Relaxed crystal structures

MoS3Cl (C2), relaxed in r2SCAN+D4:
{"group": "C2", "cell": {"a": 6.107, "b": 10.821, "c": 6.709, "beta": 111.73}, "sites": [["Mo", "2a", 0, 0.135, 0], ["Mo", "2a", 0, 0.8705, 0], ["S", "4c", 0.3488, 0.0086, 0.147], ["S", "4c", 0.1409, 0.0031, 0.3163], ["S", "4c", 0.2246, 0.2129, 0.7832], ["Cl", "4c", 0.2736, 0.3011, 0.2283]]}

Mo3O2S7 (Amm2), relaxed in r2SCAN+D4:
{"group": "Amm2", "cell": {"a": 9.358, "b": 9.508, "c": 5.497}, "sites": [["Mo", "2a", 0, 0, 0], ["Mo", "4d", 0, 0.3331, 0.0002], ["S", "4c", 0.1657, 0, 0.3343], ["S", "8f", 0.1663, 0.3333, 0.333], ["S", "2b", 0.5, 0, 0.0241], ["O", "4e", 0.5, 0.1298, 0.1591]]}

Mo3S6I2 (P-62m), relaxed in r2SCAN+D4:
{"group": "P-62m", "cell": {"a": 5.491, "c": 11.94}, "sites": [["Mo", "3f", 0.3366, 0, 0], ["S", "2e", 0, 0, 0.1282], ["S", "4h", "1/3", "2/3", 0.1311], ["I", "2e", 0, 0, 0.3858]]}

Mo3S6Br2 (Amm2), relaxed in r2SCAN+D4:
{"group": "Amm2", "cell": {"a": 9.912, "b": 9.516, "c": 5.487}, "sites": [["Mo", "2a", 0, 0, 0], ["Mo", "4d", 0, 0.3331, 0.0007], ["S", "4c", 0.1562, 0, 0.3335], ["S", "8f", 0.1572, 0.3333, 0.3341], ["Br", "4e", 0.5, 0.1209, 0.4606]]}

Mo3O2S6 (P321), relaxed in r2SCAN+D4:
{"group": "P321", "cell": {"a": 5.54, "c": 7.515}, "sites": [["Mo", "3e", 0.3231, 0, 0], ["S", "2c", 0, 0, 0.213], ["S", "2d", "1/3", "2/3", 0.1951], ["S", "2d", "1/3", "2/3", 0.7981], ["O", "2d", "1/3", "2/3", 0.3908]]}

Mo3N2S6 (Amm2), relaxed in r2SCAN+D4:
{"group": "Amm2", "cell": {"a": 9.605, "b": 9.517, "c": 5.498}, "sites": [["Mo", "2a", 0, 0, 0], ["Mo", "4d", 0, 0.3333, 0.0004], ["S", "4c", 0.1617, 0, 0.3331], ["S", "8f", 0.1619, 0.3332, 0.3338], ["N", "4e", 0.5, 0.0575, 0.6192]]}

MoBS3 (P-3m1), relaxed in r2SCAN+D4:
{"group": "P-3m1", "cell": {"a": 3.127, "c": 19.865}, "sites": [["B", "2c", 0, 0, 0.0427], ["S", "2d", "1/3", "2/3", 0.0837], ["S", "2c", 0, 0, 0.2491], ["Mo", "2d", "1/3", "2/3", 0.3281], ["S", "2c", 0, 0, 0.4071]]}
